Relaxed crystal structures

BiPtS (C2/c), relaxed in r2SCAN+rVV10:
{"group": "C2/c", "cell": {"a": 16.72, "b": 6.216, "c": 6.322, "beta": 118.16}, "sites": [["Bi", "8f", 0.1009, 0.3789, 0.4257], ["Pt", "8f", 0.1336, 0.7824, 0.344], ["S", "8f", 0.1672, 0.1139, 0.2333]]}

Bi3O3SF (P4/nmm), relaxed in r2SCAN+rVV10:
{"group": "P4/nmm", "origin": 2, "cell": {"a": 3.8, "c": 18.035}, "sites": [["O", "2a", 0.75, 0.25, 0], ["Bi", "2c", 0.25, 0.25, 0.0712], ["S", "2c", 0.25, 0.25, 0.8337], ["Bi", "2c", 0.25, 0.25, 0.2612], ["O", "4f", 0.75, 0.25, 0.3322], ["Bi", "2c", 0.25, 0.25, 0.5976], ["F", "2c", 0.25, 0.25, 0.4504]]}

Bi3O3SCl (P4/nmm), relaxed in r2SCAN+rVV10:
{"group": "P4/nmm", "origin": 2, "cell": {"a": 3.844, "c": 19.396}, "sites": [["O", "2a", 0.75, 0.25, 0], ["Bi", "2c", 0.25, 0.25, 0.0653], ["S", "2c", 0.25, 0.25, 0.8465], ["Bi", "2c", 0.25, 0.25, 0.2417], ["O", "4f", 0.75, 0.25, 0.307], ["Bi", "2c", 0.25, 0.25, 0.6276], ["Cl", "2c", 0.25, 0.25, 0.4423]]}

Bi7O6S2F5 (I4mm), relaxed in r2SCAN+rVV10:
{"group": "I4mm", "cell": {"a": 3.812, "c": 44.454}, "sites": [["O", "4b", 0, 0.5, 0], ["O", "4b", 0, 0.5, 0.1356], ["O", "4b", 0, 0.5, 0.2714], ["Bi", "2a", 0, 0, 0.0288], ["F", "2a", 0, 0, 0.5468], ["F", "2a", 0, 0, 0.0872], ["Bi", "2a", 0, 0, 0.6079], ["Bi", "2a", 0, 0, 0.1645], ["F", "2a", 0, 0, 0.6825], ["F", "2a", 0, 0, 0.2227], ["Bi", "2a", 0, 0, 0.7435], ["Bi", "2a", 0, 0, 0.301], ["S", "2a", 0, 0, 0.8321], ["Bi", "2a", 0, 0, 0.8892], ["S", "2a", 0, 0, 0.3986], ["F", "2a", 0, 0, 0.9511], ["Bi", "2a", 0, 0, 0.4723]]}

Bi3O3SF (I4mm), relaxed in r2SCAN+rVV10:
{"group": "I4mm", "cell": {"a": 3.832, "c": 18.506}, "sites": [["O", "4b", 0, 0.5, 0], ["Bi", "2a", 0, 0, 0.0693], ["O", "2a", 0, 0, 0.6213], ["Bi", "2a", 0, 0, 0.734], ["S", "2a", 0, 0, 0.2532], ["F", "2a", 0, 0, 0.884], ["Bi", "2a", 0, 0, 0.4341]]}

Bi7O6S2F5 (Cm), relaxed in r2SCAN+rVV10:
{"group": "Cm", "cell": {"a": 5.408, "b": 5.408, "c": 22.496, "beta": 97.7}, "sites": [["O", "4b", 0.25, 0.2498, 0], ["O", "4b", 0.3927, 0.25, 0.2718], ["O", "4b", 0.5373, 0.251, 0.5431], ["Bi", "2a", 0.0111, 0, 0.0576], ["F", "2a", 0.5959, 0, 0.0946], ["F", "2a", 0.1244, 0, 0.1746], ["Bi", "2a", 0.5984, 0, 0.2163], ["Bi", "2a", 0.1567, 0, 0.3292], ["F", "2a", 0.7349, 0, 0.3663], ["F", "2a", 0.2624, 0, 0.4456], ["Bi", "2a", 0.747, 0, 0.4875], ["Bi", "2a", 0.3179, 0, 0.6019], ["S", "2a", 0.8552, 0, 0.6637], ["Bi", "2a", 0.92, 0, 0.7774], ["S", "2a", 0.4314, 0, 0.7965], ["F", "2a", -0.0016, 0, 0.9012], ["Bi", "2a", 0.448, 0, 0.9444]]}

Bi3O3(OH)S (Cmc21), relaxed in r2SCAN+rVV10:
{"group": "Cmc2_1", "cell": {"a": 3.782, "b": 37.371, "c": 3.87}, "sites": [["Bi", "4a", 0, 0.0557, 0], ["Bi", "4a", 0, 0.2841, 0.171], ["Bi", "4a", 0, 0.3757, 0.0203], ["O", "4a", 0, 0.0893, 0.5481], ["O", "4a", 0, 0.2505, 0.6536], ["O", "4a", 0, 0.4092, 0.5518], ["O", "4a", 0, 0.4724, 0.1574], ["H", "4a", 0, 0.4948, 0.2881], ["S", "4a", 0, 0.1704, 0.1133]]}

Bi4O5S (Pmn21), relaxed in r2SCAN+rVV10:
{"group": "Pmn2_1", "cell": {"a": 3.874, "b": 22.579, "c": 3.936}, "sites": [["Bi", "2a", 0, 0.0554, 0], ["Bi", "2a", 0, 0.206, 0.2245], ["Bi", "2a", 0, 0.4384, 0.2016], ["Bi", "2a", 0, 0.6825, 0.1985], ["O", "2a", 0, 0.0007, 0.5365], ["O", "2a", 0, 0.2611, 0.6878], ["O", "2a", 0, 0.3972, 0.702], ["O", "2a", 0, 0.6045, 0.7018], ["O", "2a", 0, 0.7377, 0.6964], ["S", "2a", 0, 0.8692, 0.1165]]}

Bi3O3SF (Cmc21), relaxed in r2SCAN+rVV10:
{"group": "Cmc2_1", "cell": {"a": 3.744, "b": 36.26, "c": 3.857}, "sites": [["Bi", "4a", 0, 0.0495, 0], ["Bi", "4a", 0, 0.2854, 0.1256], ["Bi", "4a", 0, 0.3799, 0.017], ["O", "4a", 0, 0.084, 0.5354], ["O", "4a", 0, 0.2506, 0.6135], ["O", "4a", 0, 0.4146, 0.5418], ["F", "4a", 0, 0.4722, 0.1134], ["S", "4a", 0, 0.1675, 0.0844]]}

Bi3O3(OH)S (P21/m), relaxed in r2SCAN+rVV10:
{"group": "P2_1/m", "cell": {"a": 3.829, "b": 3.772, "c": 19.025, "beta": 94.74}, "sites": [["O", "2e", 0.2517, 0.25, 0.0006], ["Bi", "2e", 0.7712, 0.25, 0.0678], ["S", "2e", 0.6627, 0.25, 0.8421], ["Bi", "2e", 0.9322, 0.25, 0.2486], ["O", "2e", 0.4398, 0.25, 0.3156], ["O", "2e", 0.0588, 0.25, 0.6828], ["Bi", "2e", 0.4945, 0.25, 0.6157], ["O", "2e", 0.9117, 0.25, 0.4345], ["H", "2e", 0.9194, 0.25, 0.4855]]}

Bi3O3(OH)S (C2/m), relaxed in r2SCAN+rVV10:
{"group": "C2/m", "cell": {"a": 5.398, "b": 5.362, "c": 19.103, "beta": 93.79}, "sites": [["Bi", "4i", 0.0887, 0, 0.6179], ["Bi", "4i", 0.2615, 0, 0.0673], ["Bi", "4i", 0.3597, 0, 0.2472], ["O", "4g", 0, 0.2492, 0], ["O", "4i", 0.3336, 0, 0.4328], ["O", "8j", 0.1119, 0.2497, 0.3145], ["H", "4i", 0.3351, 0, 0.4834], ["S", "4i", 0.1986, 0, 0.843]]}
